Relaxed structures from a DFT study of these cases:
- atomic S on the Si-terminated C54-TiSi2(111) surface; axes a < b < c, 1.5 S atoms/nm²
- subsurface interstitial S under the Si-terminated C54-TiSi2(111) surface; axes a < b < c, 1.5 S atoms/nm²
- inward diffusion of S at the Si-terminated C54-TiSi2(111) surface; axes a < b < c, 1.5 S atoms/nm²
- outward diffusion of S at the Si-terminated C54-TiSi2(111) surface; axes a < b < c, 1.5 S atoms/nm²
- the transition state for diffusion of S into the Si-terminated C54-TiSi2(111) surface; axes a < b < c, 1.5 S atoms/nm²

They can include metastable forms, forms that only their symmetry keeps from distorting, and reference structures, such as a clean host or a free molecule. Many lattices were held, and may come from another functional. Learned potentials proposed many of the starting structures, and made any amorphous part.

A slab (1 S, 36 Si and 18 Ti atoms), relaxed in rev-vdW-DF2 with the first 15 atoms held:
55
Lattice="7.6399 0 0 -3.5942 8.9087 0 0 0 24.4" pbc="T T F"
Si 1.923 2.756 5.5
Si -1.822 5.725 5.5
Si 2.073 8.695 5.5
Si 4.988 2.775 6.434
Si 1.243 5.744 6.434
Si -2.502 8.714 6.434
Ti 3.425 0.784 6.756
Ti -0.319 3.754 6.756
Ti 3.576 6.724 6.756
Ti 6.49 0.804 7.689
Ti 2.746 3.773 7.689
Ti -0.999 6.743 7.689
Si 1.183 1.783 8.011
Si 5.079 4.752 8.011
Si 1.334 7.722 8.011
Si 4.257 1.834 8.926
Si 0.514 4.798 8.929
Si 4.409 7.762 8.93
Si -1.106 2.862 9.211
Si 2.789 5.826 9.223
Si -0.957 8.799 9.208
Si 1.938 2.873 10.147
Si -1.799 5.826 10.142
Si 2.095 8.793 10.137
Ti 0.384 0.861 10.5
Ti 4.281 3.838 10.507
Ti 0.541 6.8 10.509
Ti 3.436 0.909 11.408
Ti -0.308 3.884 11.417
Ti 3.587 6.838 11.433
Si 5.781 1.844 11.711
Si -1.71 7.784 11.71
Si 2.044 4.824 11.774
Si 1.24 1.913 12.679
Si 5.129 4.89 12.711
Si 1.377 7.855 12.687
Si 3.501 2.937 12.976
Si -0.223 5.898 12.994
Si 3.667 8.888 12.955
Si -1.046 2.939 13.742
Si -0.88 8.875 13.731
Si 2.848 5.956 13.898
Ti 5.013 0.98 14.318
Ti 1.26 3.917 14.331
Ti -2.44 6.918 14.35
Ti 0.475 1.01 15.099
Ti 4.387 3.931 15.134
Ti 0.617 6.938 15.189
Si 2.782 2.064 15.466
Si -0.965 5.024 15.465
Si 2.947 8.024 15.47
Si 6.487 2.679 16.103
Si -1.028 8.651 16.075
Si 2.642 5.261 16.236
S 1.967 7.026 17.294

A slab (1 S, 36 Si and 18 Ti atoms), relaxed in rev-vdW-DF2 with the first 15 atoms held:
55
Lattice="7.6399 0 0 -3.5942 8.9087 0 0 0 24.4" pbc="T T F"
Si 1.923 2.756 5.5
Si -1.822 5.725 5.5
Si 2.073 8.695 5.5
Si 4.988 2.775 6.434
Si 1.243 5.744 6.434
Si -2.502 8.714 6.434
Ti 3.425 0.784 6.756
Ti -0.319 3.754 6.756
Ti 3.576 6.724 6.756
Ti 6.49 0.804 7.689
Ti 2.746 3.773 7.689
Ti -0.999 6.743 7.689
Si 1.183 1.783 8.011
Si 5.079 4.752 8.011
Si 1.334 7.722 8.011
Si 4.26 1.826 8.929
Si 0.515 4.794 8.927
Si 4.41 7.771 8.927
Si -1.105 2.857 9.215
Si 2.789 5.828 9.208
Si -0.953 8.799 9.212
Si 1.949 2.854 10.139
Si -1.801 5.826 10.143
Si 2.09 8.804 10.148
Ti 0.387 0.865 10.512
Ti 4.289 3.83 10.502
Ti 0.537 6.803 10.504
Ti 3.437 0.913 11.419
Ti -0.306 3.869 11.424
Ti 3.584 6.847 11.415
Si 5.78 1.851 11.749
Si 2.039 4.812 11.712
Si -1.715 7.789 11.718
Si 1.241 1.909 12.709
Si 5.135 4.873 12.697
Si 1.382 7.852 12.703
Si 3.531 2.948 12.975
Si -0.248 5.914 12.958
Si 3.645 8.869 12.99
Si 2.828 5.943 13.74
Si -1.03 2.944 13.847
Si -0.893 8.866 13.765
Ti 1.279 3.984 14.282
Ti -2.49 6.897 14.321
Ti 5.007 0.964 14.41
Ti 0.448 0.964 15.139
Ti 0.59 6.915 15.12
Ti 4.354 3.956 15.171
Si 2.668 2.049 15.339
Si -0.963 4.961 15.457
Si 2.888 8.011 15.513
Si 2.735 5.662 16.095
Si -1.134 8.505 16.109
Si 6.544 2.666 16.272
S 4.417 2.036 16.813

A slab (1 S, 36 Si and 18 Ti atoms), relaxed in rev-vdW-DF2 with the first 15 atoms held:
55
Lattice="7.6399 0 0 -3.5942 8.9087 0 0 0 24.4" pbc="T T F"
Si 1.923 2.756 5.5
Si -1.822 5.725 5.5
Si 2.073 8.695 5.5
Si 4.988 2.775 6.434
Si 1.243 5.744 6.434
Si -2.502 8.714 6.434
Ti 3.425 0.784 6.756
Ti -0.319 3.754 6.756
Ti 3.576 6.724 6.756
Ti 6.49 0.804 7.689
Ti 2.746 3.773 7.689
Ti -0.999 6.743 7.689
Si 1.183 1.783 8.011
Si 5.079 4.752 8.011
Si 1.334 7.722 8.011
Si 4.261 1.824 8.926
Si 0.511 4.8 8.932
Si 4.411 7.768 8.928
Si -1.105 2.862 9.207
Si 2.788 5.834 9.212
Si -0.951 8.796 9.216
Si 1.947 2.849 10.139
Si -1.81 5.844 10.147
Si 2.1 8.793 10.14
Ti 0.391 0.869 10.498
Ti 4.28 3.832 10.497
Ti 0.533 6.806 10.518
Ti 3.444 0.902 11.422
Ti -0.312 3.883 11.412
Ti 3.586 6.841 11.431
Si 5.784 1.849 11.708
Si 2.029 4.805 11.703
Si -1.71 7.804 11.753
Si 1.232 1.916 12.691
Si 5.125 4.871 12.693
Si 1.399 7.874 12.689
Si 3.499 2.933 12.96
Si -0.229 5.927 12.991
Si 3.674 8.883 12.951
Si 2.814 5.895 13.736
Si -1.045 2.964 13.753
Si -0.871 8.859 13.883
Ti 5.03 1.008 14.27
Ti -2.509 6.9 14.291
Ti 1.269 3.931 14.364
Ti 0.416 0.996 15.133
Ti 4.327 3.92 15.132
Ti 0.545 6.971 15.273
Si 2.766 1.951 15.412
Si -1.009 4.985 15.393
Si 2.894 7.984 15.395
Si 6.434 2.653 16.121
Si 2.747 5.663 16.089
Si -1.544 8.459 16.314
S 0.01 7.733 17.499

A slab (1 S, 36 Si and 18 Ti atoms), relaxed in rev-vdW-DF2 with the first 15 atoms held:
55
Lattice="7.6399 0 0 -3.5942 8.9087 0 0 0 24.4" pbc="T T F"
Si 1.923 2.756 5.5
Si -1.822 5.725 5.5
Si 2.073 8.695 5.5
Si 4.988 2.775 6.434
Si 1.243 5.744 6.434
Si -2.502 8.714 6.434
Ti 3.425 0.784 6.756
Ti -0.319 3.754 6.756
Ti 3.576 6.724 6.756
Ti 6.49 0.804 7.689
Ti 2.746 3.773 7.689
Ti -0.999 6.743 7.689
Si 1.183 1.783 8.011
Si 5.079 4.752 8.011
Si 1.334 7.722 8.011
Si 4.265 1.82 8.929
Si 0.515 4.799 8.931
Si 4.41 7.77 8.93
Si -1.105 2.86 9.217
Si 2.793 5.822 9.21
Si -0.943 8.817 9.179
Si 1.936 2.858 10.144
Si 2.092 8.815 10.147
Si -1.785 5.803 10.166
Ti 0.384 0.878 10.537
Ti 4.281 3.804 10.509
Ti 0.566 6.801 10.537
Ti 3.431 0.915 11.418
Ti -0.311 3.884 11.424
Ti 3.576 6.855 11.39
Si -1.691 7.842 11.53
Si 2.126 4.75 11.73
Si 5.802 1.835 11.797
Si 1.218 1.945 12.733
Si 5.083 4.807 12.704
Si 1.428 7.918 12.706
Si 0.191 5.801 12.93
Si 7.239 0.004 13.009
Si 3.522 2.912 13.036
Si 2.713 0.232 13.819
Si -1.052 3.075 13.814
Si 3.102 5.959 13.77
S -1.521 6.961 13.906
Ti 5.076 0.978 14.431
Ti 1.337 3.997 14.416
Ti 0.615 6.967 15.148
Ti 0.57 0.998 15.195
Ti 4.468 4.061 15.169
Si 2.947 8.091 15.62
Si 2.854 2.264 15.662
Si -0.827 4.965 15.868
Ti -2.437 6.921 16.039
Si 2.771 5.748 16.13
Si -1.056 2.632 16.157
Si -0.739 8.906 16.254

A slab (1 S, 36 Si and 18 Ti atoms), relaxed in rev-vdW-DF2 with the first 15 atoms held:
55
Lattice="7.6399 0 0 -3.5942 8.9087 0 0 0 24.4" pbc="T T F"
Si 1.923 2.756 5.5
Si -1.822 5.725 5.5
Si 2.073 8.695 5.5
Si 4.988 2.775 6.434
Si 1.243 5.744 6.434
Si -2.502 8.714 6.434
Ti 3.425 0.784 6.756
Ti -0.319 3.754 6.756
Ti 3.576 6.724 6.756
Ti 6.49 0.804 7.689
Ti 2.746 3.773 7.689
Ti -0.999 6.743 7.689
Si 1.183 1.783 8.011
Si 5.079 4.752 8.011
Si 1.334 7.722 8.011
Si 4.27 1.824 8.914
Si 0.527 4.805 8.921
Si 4.412 7.783 8.921
Si -1.101 2.869 9.206
Si 2.794 5.842 9.215
Si -0.937 8.817 9.198
Si 1.947 2.836 10.139
Si -1.792 5.804 10.145
Si 2.089 8.803 10.13
Ti 0.377 0.878 10.542
Ti 4.265 3.81 10.463
Ti 0.551 6.797 10.538
Ti -0.263 3.883 11.417
Ti 3.589 6.889 11.437
Ti 3.445 0.905 11.462
Si -1.672 7.86 11.532
Si 5.808 1.818 11.736
Si 2.087 4.796 11.686
Si 5.292 4.447 12.604
Si 1.285 1.907 12.75
Si 1.402 7.909 12.747
Si 7.2 0.135 13.023
Si -0.048 5.839 13.033
Si 3.482 2.894 13.057
S 4.727 6.31 13.54
Si -0.974 2.937 13.849
Si 2.544 5.945 13.76
Si -0.985 8.75 13.845
Ti 5.017 0.997 14.416
Ti 1.323 3.923 14.428
Ti 4.486 4.167 15.075
Ti 0.613 1.101 15.214
Ti 0.717 7.015 15.203
Si 2.929 2.322 15.646
Ti -2.29 7.129 15.639
Si -0.781 5.058 15.671
Si 2.969 8.228 15.696
Si 2.974 0.077 16.212
Si 6.515 2.73 16.21
Si 2.843 5.88 16.199

A slab (1 S, 36 Si and 18 Ti atoms), relaxed in rev-vdW-DF2 with the first 15 atoms held:
55
Lattice="7.6399 0 0 -3.5942 8.9087 0 0 0 24.4" pbc="T T F"
Si 1.923 2.756 5.5
Si -1.822 5.725 5.5
Si 2.073 8.695 5.5
Si 4.988 2.775 6.434
Si 1.243 5.744 6.434
Si -2.502 8.714 6.434
Ti 3.425 0.784 6.756
Ti -0.319 3.754 6.756
Ti 3.576 6.724 6.756
Ti 6.49 0.804 7.689
Ti 2.746 3.773 7.689
Ti -0.999 6.743 7.689
Si 1.183 1.783 8.011
Si 5.079 4.752 8.011
Si 1.334 7.722 8.011
Si 4.25 1.836 8.922
Si 0.519 4.808 8.93
Si 4.425 7.761 8.942
Si -1.106 2.878 9.201
Si 2.803 5.82 9.23
Si -0.957 8.798 9.223
Si 2.13 8.825 10.006
Si 1.937 2.875 10.15
Si -1.791 5.823 10.153
Ti 0.399 0.878 10.524
Ti 4.274 3.824 10.522
Ti 0.561 6.806 10.535
Ti 3.418 0.925 11.428
Ti -0.321 3.873 11.429
Ti 3.63 6.845 11.439
Si 5.765 1.884 11.677
Si 2.014 4.859 11.777
Si -1.615 7.714 11.819
Si 1.617 8.248 12.33
Si 1.229 1.965 12.707
Si 5.123 4.825 12.723
Si 3.523 2.904 13.058
Si -0.322 5.831 13.113
Si 3.827 8.856 13.052
Si 2.562 0.147 13.789
Si -1.085 2.89 13.768
Si 2.965 5.829 13.817
S 1.215 7.226 14.342
Ti 5.021 0.85 14.439
Ti 1.287 3.899 14.435
Ti -2.479 6.91 14.402
Ti 0.518 1.11 15.163
Ti 4.465 3.989 15.178
Si -0.778 5.261 15.511
Si 2.864 2.128 15.616
Si 3.155 8.12 15.942
Si -1.019 2.895 16.142
Si -0.983 8.717 16.18
Si 3.121 5.727 16.374
Ti 0.863 6.98 16.59

A slab (1 S, 36 Si and 18 Ti atoms), relaxed in rev-vdW-DF2 with the first 15 atoms held:
55
Lattice="7.6399 0 0 -3.5942 8.9087 0 0 0 24.4" pbc="T T F"
Si 1.923 2.756 5.5
Si -1.822 5.725 5.5
Si 2.073 8.695 5.5
Si 4.988 2.775 6.434
Si 1.243 5.744 6.434
Si -2.502 8.714 6.434
Ti 3.425 0.784 6.756
Ti -0.319 3.754 6.756
Ti 3.576 6.724 6.756
Ti 6.49 0.804 7.689
Ti 2.746 3.773 7.689
Ti -0.999 6.743 7.689
Si 1.183 1.783 8.011
Si 5.079 4.752 8.011
Si 1.334 7.722 8.011
Si 4.257 1.839 8.927
Si 0.52 4.797 8.932
Si 4.404 7.765 8.923
Si -1.095 2.862 9.225
Si 2.787 5.824 9.214
Si -0.96 8.803 9.189
Si -1.792 5.847 10.094
Si 2.1 8.804 10.131
Si 1.95 2.864 10.16
Ti 0.389 0.858 10.513
Ti 4.29 3.832 10.532
Ti 0.539 6.809 10.508
Ti 3.424 0.891 11.385
Ti 3.582 6.863 11.403
Ti -0.296 3.886 11.462
Si 5.775 1.852 11.737
Si -1.718 7.801 11.71
Si 2.091 4.796 11.778
Si 5.246 5.069 12.496
Si 1.308 7.991 12.632
Si 1.249 1.892 12.716
Si 3.511 2.798 13.05
Si 3.685 8.885 13.005
Si -0.167 5.891 13.074
Si -0.914 2.882 13.784
Si 2.643 6.331 13.753
Si -0.896 8.907 13.762
Ti 5.082 0.985 14.422
Ti 1.413 4.017 14.378
Ti -2.48 6.906 14.355
S 4.012 4.732 14.533
Ti 0.577 0.995 15.148
Ti 0.677 7.009 15.183
Si 2.966 2.199 15.495
Si 3.026 7.969 15.614
Si -0.84 5.132 15.791
Si -0.892 8.751 16.142
Si -0.93 2.749 16.171
Ti 4.493 4.089 16.597
Si 2.414 5.703 16.603

A slab (1 S, 36 Si and 18 Ti atoms), relaxed in rev-vdW-DF2 with the first 15 atoms held:
55
Lattice="7.6399 0 0 -3.5942 8.9087 0 0 0 24.4" pbc="T T F"
Si 1.923 2.756 5.5
Si -1.822 5.725 5.5
Si 2.073 8.695 5.5
Si 4.988 2.775 6.434
Si 1.243 5.744 6.434
Si -2.502 8.714 6.434
Ti 3.425 0.784 6.756
Ti -0.319 3.754 6.756
Ti 3.576 6.724 6.756
Ti 6.49 0.804 7.689
Ti 2.746 3.773 7.689
Ti -0.999 6.743 7.689
Si 1.183 1.783 8.011
Si 5.079 4.752 8.011
Si 1.334 7.722 8.011
Si 4.262 1.828 8.924
Si 0.515 4.799 8.934
Si 4.408 7.76 8.93
Si -1.105 2.868 9.197
Si 2.793 5.829 9.231
Si -0.953 8.796 9.193
Si 1.95 2.865 10.141
Si 2.094 8.793 10.13
Si -1.797 5.831 10.153
Ti 0.376 0.878 10.477
Ti 4.284 3.828 10.528
Ti 0.555 6.79 10.563
Ti 3.435 0.924 11.37
Ti -0.306 3.848 11.405
Ti 3.585 6.802 11.473
Si 5.782 1.839 11.71
Si -1.723 7.828 11.685
Si 2.026 4.783 11.766
Si 1.238 1.879 12.64
Si 1.41 8.02 12.589
Si 5.157 4.813 12.777
Si -0.351 6 12.867
Si 3.535 2.848 13.037
Si 3.678 8.884 12.991
Si 2.691 0.072 13.725
Si -1.043 2.952 13.724
Si 2.94 5.725 13.883
Ti -2.538 6.985 14.211
Ti 5.079 0.982 14.299
Ti 1.358 3.695 14.387
S 0.689 5.916 14.851
Ti 0.536 0.97 15.166
Ti 4.432 3.898 15.19
Si 2.937 1.807 15.588
Si 2.792 8.056 15.584
Ti -0.328 7.95 15.889
Si -1.01 2.808 16.017
Si -1.7 5.775 16.433
Si 3.497 5.938 16.45
Si -2.737 7.95 16.819

A slab (1 S, 36 Si and 18 Ti atoms), relaxed in rev-vdW-DF2 with the first 15 atoms held:
55
Lattice="7.6399 0 0 -3.5942 8.9087 0 0 0 24.4" pbc="T T F"
Si 1.923 2.756 5.5
Si -1.822 5.725 5.5
Si 2.073 8.695 5.5
Si 4.988 2.775 6.434
Si 1.243 5.744 6.434
Si -2.502 8.714 6.434
Ti 3.425 0.784 6.756
Ti -0.319 3.754 6.756
Ti 3.576 6.724 6.756
Ti 6.49 0.804 7.689
Ti 2.746 3.773 7.689
Ti -0.999 6.743 7.689
Si 1.183 1.783 8.011
Si 5.079 4.752 8.011
Si 1.334 7.722 8.011
Si 4.259 1.829 8.922
Si 0.523 4.813 8.939
Si 4.415 7.768 8.927
Si -1.102 2.862 9.203
Si 2.797 5.837 9.219
Si -0.953 8.8 9.217
Si 1.956 2.849 10.13
Si -1.785 5.816 10.132
Si 2.104 8.846 10.082
Ti 0.386 0.862 10.507
Ti 4.287 3.83 10.488
Ti 0.561 6.829 10.571
Ti 3.473 0.851 11.444
Ti -0.298 3.86 11.403
Ti 3.55 6.87 11.449
Si 5.799 1.876 11.74
Si 2.053 4.78 11.704
Si -1.713 7.733 11.718
Si 1.222 1.961 12.663
Si 5.103 4.846 12.679
S 1.408 7.79 12.739
Si 3.51 2.924 12.945
Si 7.328 0.015 12.989
Si -0.332 5.799 12.996
Si 2.531 0.046 13.747
Si 2.917 5.842 13.753
Si -1.037 2.901 13.919
Ti 4.937 0.893 14.19
Ti 1.285 3.965 14.255
Ti -2.445 6.879 14.348
Ti 4.367 3.934 15.106
Ti 0.641 6.893 15.062
Ti 0.446 0.996 15.196
Si 2.759 2.059 15.412
Si -0.95 4.89 15.442
Si 3.024 7.869 15.639
Si 2.654 5.505 16.091
Si -0.961 8.6 16.119
Si 6.078 2.277 16.273
Si 4.977 0.142 16.85

A slab (1 S, 36 Si and 18 Ti atoms), relaxed in rev-vdW-DF2 with the first 15 atoms held:
55
Lattice="7.6399 0 0 -3.5942 8.9087 0 0 0 24.4" pbc="T T F"
Si 1.923 2.756 5.5
Si -1.822 5.725 5.5
Si 2.073 8.695 5.5
Si 4.988 2.775 6.434
Si 1.243 5.744 6.434
Si -2.502 8.714 6.434
Ti 3.425 0.784 6.756
Ti -0.319 3.754 6.756
Ti 3.576 6.724 6.756
Ti 6.49 0.804 7.689
Ti 2.746 3.773 7.689
Ti -0.999 6.743 7.689
Si 1.183 1.783 8.011
Si 5.079 4.752 8.011
Si 1.334 7.722 8.011
Si 4.268 1.831 8.924
Si 0.519 4.798 8.928
Si 4.413 7.777 8.934
Si -1.1 2.866 9.202
Si 2.796 5.844 9.219
Si -0.952 8.802 9.211
Si 1.948 2.844 10.128
Si -1.797 5.827 10.141
Si 2.072 8.819 10.112
Ti 4.278 3.844 10.503
Ti 0.541 6.796 10.502
Ti 0.382 0.84 10.559
Ti 3.463 0.901 11.418
Ti -0.299 3.875 11.421
Ti 3.598 6.889 11.456
Si 5.763 1.897 11.672
Si 2.047 4.794 11.707
Si -1.625 7.766 11.708
Si 1.33 2.003 12.664
Si 5.102 4.874 12.717
Si 1.277 7.795 12.71
S 3.627 8.892 12.913
Si 3.557 2.924 12.991
Si -0.274 5.865 13.031
Si -1.065 3.011 13.734
Si 2.759 5.92 13.756
Si -0.864 8.862 13.889
Ti 5.065 0.967 14.212
Ti -2.594 6.978 14.194
Ti 1.305 3.919 14.379
Ti 0.459 0.912 14.97
Ti 4.379 3.878 15.19
Ti 0.58 6.938 15.186
Si 2.79 1.898 15.408
Si -0.894 4.893 15.568
Si 2.863 7.99 15.564
Si 6.464 2.479 16.067
Si 2.768 5.629 16.131
Si -1.395 8.266 16.253
Si 5.173 6.112 16.823

A slab (1 S, 36 Si and 18 Ti atoms), relaxed in rev-vdW-DF2 with the first 15 atoms held:
55
Lattice="7.6399 0 0 -3.5942 8.9087 0 0 0 24.4" pbc="T T F"
Si 1.923 2.756 5.5
Si -1.822 5.725 5.5
Si 2.073 8.695 5.5
Si 4.988 2.775 6.434
Si 1.243 5.744 6.434
Si -2.502 8.714 6.434
Ti 3.425 0.784 6.756
Ti -0.319 3.754 6.756
Ti 3.576 6.724 6.756
Ti 6.49 0.804 7.689
Ti 2.746 3.773 7.689
Ti -0.999 6.743 7.689
Si 1.183 1.783 8.011
Si 5.079 4.752 8.011
Si 1.334 7.722 8.011
Si 4.261 1.842 8.912
Si 0.521 4.812 8.915
Si 4.436 7.77 8.921
Si -1.083 2.894 9.169
Si 2.803 5.837 9.194
Si -0.932 8.81 9.237
Si 1.938 2.843 10.139
Si 2.133 8.726 10.138
Si -1.809 5.823 10.16
Ti 0.416 0.84 10.52
Ti 4.267 3.842 10.517
Ti 0.51 6.807 10.495
Si 5.843 1.865 11.437
Ti -0.315 3.849 11.441
Ti 3.581 6.853 11.421
Ti 3.479 0.944 11.524
Si 1.95 4.93 11.604
Si -1.711 7.765 11.747
Si 5.181 4.887 12.721
Si 1.344 7.842 12.724
Si 1.28 1.836 12.765
Si 3.245 3.296 12.833
Si -0.23 5.887 12.994
Si 3.706 8.839 13.019
Si -1.001 2.788 13.745
S 4.588 1.712 13.773
Si 2.776 5.97 13.751
Si -0.82 8.765 13.804
Ti 1.267 3.901 14.417
Ti -2.492 6.894 14.388
Ti 4.404 3.854 15.099
Ti 0.473 0.996 15.173
Ti 0.648 6.954 15.155
Si -0.976 5.129 15.551
Si 2.97 7.973 15.568
Ti 4.949 0.967 15.943
Si 2.629 2.174 15.895
Si 2.84 5.615 16.098
Si -0.959 2.876 16.168
Si -1.032 8.661 16.171

A slab (1 S, 36 Si and 18 Ti atoms), relaxed in rev-vdW-DF2 with the first 15 atoms held:
55
Lattice="7.6399 0 0 -3.5942 8.9087 0 0 0 24.4" pbc="T T F"
Si 1.923 2.756 5.5
Si -1.822 5.725 5.5
Si 2.073 8.695 5.5
Si 4.988 2.775 6.434
Si 1.243 5.744 6.434
Si -2.502 8.714 6.434
Ti 3.425 0.784 6.756
Ti -0.319 3.754 6.756
Ti 3.576 6.724 6.756
Ti 6.49 0.804 7.689
Ti 2.746 3.773 7.689
Ti -0.999 6.743 7.689
Si 1.183 1.783 8.011
Si 5.079 4.752 8.011
Si 1.334 7.722 8.011
Si 4.259 1.82 8.93
Si 0.515 4.801 8.926
Si 4.41 7.773 8.93
Si -1.1 2.862 9.216
Si 2.792 5.825 9.213
Si -0.953 8.794 9.222
Si 1.936 2.852 10.142
Si -1.788 5.835 10.132
Si 2.109 8.802 10.134
Ti 0.391 0.872 10.531
Ti 4.279 3.819 10.496
Ti 0.563 6.812 10.517
Ti 3.431 0.922 11.425
Ti -0.317 3.891 11.442
Ti 3.595 6.843 11.411
Si 2.094 4.756 11.717
Si -1.696 7.791 11.701
Si 5.797 1.823 11.751
Si 1.257 1.925 12.744
Si 5.079 4.896 12.661
Si 1.407 7.96 12.687
Si 0.151 5.872 12.903
Si 3.536 2.928 13.05
Si 3.7 8.861 13.024
Si -1.042 2.942 13.742
Si 2.937 5.931 13.754
Si -0.947 8.907 13.773
Ti 5.027 0.96 14.396
Ti 1.297 3.967 14.423
S -1.686 6.111 14.562
Ti 0.581 0.985 15.184
Ti 4.505 4.124 15.163
Ti 0.6 6.919 15.168
Si 2.875 2.266 15.583
Si 2.927 8.098 15.592
Si -1.06 2.68 16.079
Si 2.768 5.778 16.172
Si -0.74 8.902 16.174
Si -0.715 5.016 16.338
Ti -2.521 7.024 16.408

A slab (1 S, 36 Si and 18 Ti atoms), relaxed in rev-vdW-DF2 with the first 15 atoms held:
55
Lattice="7.6399 0 0 -3.5942 8.9087 0 0 0 24.4" pbc="T T F"
Si 1.923 2.756 5.5
Si -1.822 5.725 5.5
Si 2.073 8.695 5.5
Si 4.988 2.775 6.434
Si 1.243 5.744 6.434
Si -2.502 8.714 6.434
Ti 3.425 0.784 6.756
Ti -0.319 3.754 6.756
Ti 3.576 6.724 6.756
Ti 6.49 0.804 7.689
Ti 2.746 3.773 7.689
Ti -0.999 6.743 7.689
Si 1.183 1.783 8.011
Si 5.079 4.752 8.011
Si 1.334 7.722 8.011
Si 4.259 1.831 8.931
Si 0.515 4.796 8.931
Si 4.406 7.773 8.926
Si -1.103 2.857 9.223
Si 2.79 5.828 9.213
Si -0.953 8.797 9.211
Si 1.949 2.856 10.142
Si -1.797 5.821 10.137
Si 2.092 8.799 10.139
Ti 0.384 0.867 10.51
Ti 4.288 3.834 10.519
Ti 0.534 6.804 10.505
Ti 3.432 0.908 11.419
Ti -0.292 3.863 11.435
Ti 3.586 6.845 11.413
Si 5.782 1.845 11.749
Si 2.042 4.809 11.724
Si -1.718 7.781 11.702
Si 1.239 1.929 12.714
Si 5.15 4.891 12.691
Si 1.385 7.868 12.671
Si -0.215 5.943 12.944
Si 3.526 2.932 13.009
Si 3.652 8.873 12.987
Si 2.856 5.926 13.746
Si -0.922 8.864 13.727
Si -1.075 2.905 13.81
Ti 4.991 0.929 14.332
Ti -2.463 6.917 14.334
Ti 1.256 3.958 14.352
Ti 0.508 0.999 15.129
Ti 4.485 4.032 15.12
Ti 0.605 6.931 15.134
Si 2.821 2.201 15.501
Si 2.932 8.028 15.502
S -1.109 5.398 15.837
Si 2.797 5.676 16.097
Si -0.864 8.81 16.098
Si 6.461 2.464 16.194
Si 5.506 4.22 17.531

A slab (1 S, 36 Si and 18 Ti atoms), relaxed in rev-vdW-DF2 with the first 15 atoms held:
55
Lattice="7.6399 0 0 -3.5942 8.9087 0 0 0 24.4" pbc="T T F"
Si 1.923 2.756 5.5
Si -1.822 5.725 5.5
Si 2.073 8.695 5.5
Si 4.988 2.775 6.434
Si 1.243 5.744 6.434
Si -2.502 8.714 6.434
Ti 3.425 0.784 6.756
Ti -0.319 3.754 6.756
Ti 3.576 6.724 6.756
Ti 6.49 0.804 7.689
Ti 2.746 3.773 7.689
Ti -0.999 6.743 7.689
Si 1.183 1.783 8.011
Si 5.079 4.752 8.011
Si 1.334 7.722 8.011
Si 0.388 4.995 8.841
Si 4.293 1.786 8.94
Si 4.466 7.778 8.937
Si -1.118 2.867 9.223
Si 2.812 5.873 9.219
Si -0.901 8.774 9.225
Si 1.617 3.307 9.891
Si 2.272 8.746 10.108
Si -1.838 5.825 10.168
Ti 0.515 0.926 10.54
Ti 4.219 3.764 10.6
Ti 0.566 6.811 10.552
Ti 3.811 0.46 11.487
S 2.456 2.114 11.508
Ti -0.38 3.962 11.464
Ti 3.607 6.796 11.469
Si 5.902 1.828 11.772
Si -1.706 7.725 11.792
Si 1.939 4.906 11.871
Si 5.123 4.957 12.745
Si 0.678 2.014 12.903
Si 1.516 7.667 12.889
Si 3.742 8.719 13.085
Si 3.839 2.883 13.158
Si -0.25 5.89 13.155
Si -1.182 3.136 13.944
Si 2.93 5.834 13.899
Si -0.842 8.826 13.855
Ti 5.082 0.919 14.396
Ti 1.276 3.949 14.51
Ti -2.426 6.892 14.49
Ti 0.509 0.998 15.191
Ti 4.395 3.988 15.295
Ti 0.667 6.937 15.266
Si 2.828 2.039 15.518
Si 2.979 8.03 15.647
Si -0.92 5.054 15.685
Si -0.951 8.639 16.231
Si 6.549 2.669 16.279
Si 2.777 5.696 16.25

A slab (1 S, 36 Si and 18 Ti atoms), relaxed in rev-vdW-DF2 with the first 15 atoms held:
55
Lattice="7.6399 0 0 -3.5942 8.9087 0 0 0 24.4" pbc="T T F"
Si 1.923 2.756 5.5
Si -1.822 5.725 5.5
Si 2.073 8.695 5.5
Si 4.988 2.775 6.434
Si 1.243 5.744 6.434
Si -2.502 8.714 6.434
Ti 3.425 0.784 6.756
Ti -0.319 3.754 6.756
Ti 3.576 6.724 6.756
Ti 6.49 0.804 7.689
Ti 2.746 3.773 7.689
Ti -0.999 6.743 7.689
Si 1.183 1.783 8.011
Si 5.079 4.752 8.011
Si 1.334 7.722 8.011
Si 4.271 1.825 8.926
Si 0.512 4.802 8.924
Si 4.415 7.78 8.939
Si -1.102 2.86 9.219
Si 2.791 5.837 9.202
Si -0.952 8.805 9.216
Si 1.964 2.895 10.066
Si -1.789 5.811 10.137
Si 2.097 8.805 10.146
Ti 4.291 3.83 10.502
Ti 0.534 6.802 10.492
Ti 0.403 0.89 10.563
Ti 3.39 0.918 11.44
Ti -0.26 3.811 11.446
Ti 3.591 6.84 11.416
Si 5.766 1.832 11.746
Si 2.063 4.824 11.693
Si -1.699 7.733 11.706
S 1.247 1.863 12.691
Si 5.14 4.918 12.68
Si 1.334 7.795 12.698
Si 3.594 2.994 12.945
Si -0.226 5.851 12.976
Si 3.526 8.781 13.032
Si -0.898 8.813 13.749
Si 2.846 5.924 13.766
Si -1.124 2.952 13.923
Ti 1.264 3.871 14.167
Ti 4.938 0.964 14.252
Ti -2.444 6.908 14.364
Ti 0.478 1.035 15.064
Ti 4.375 3.972 15.125
Ti 0.613 6.871 15.157
Si -0.931 4.898 15.449
Si 2.76 2.136 15.501
Si 2.991 7.901 15.576
Si 2.595 5.456 16.101
Si -0.94 8.698 16.139
Si 6.168 2.289 16.29
Si 5.019 0.173 16.877
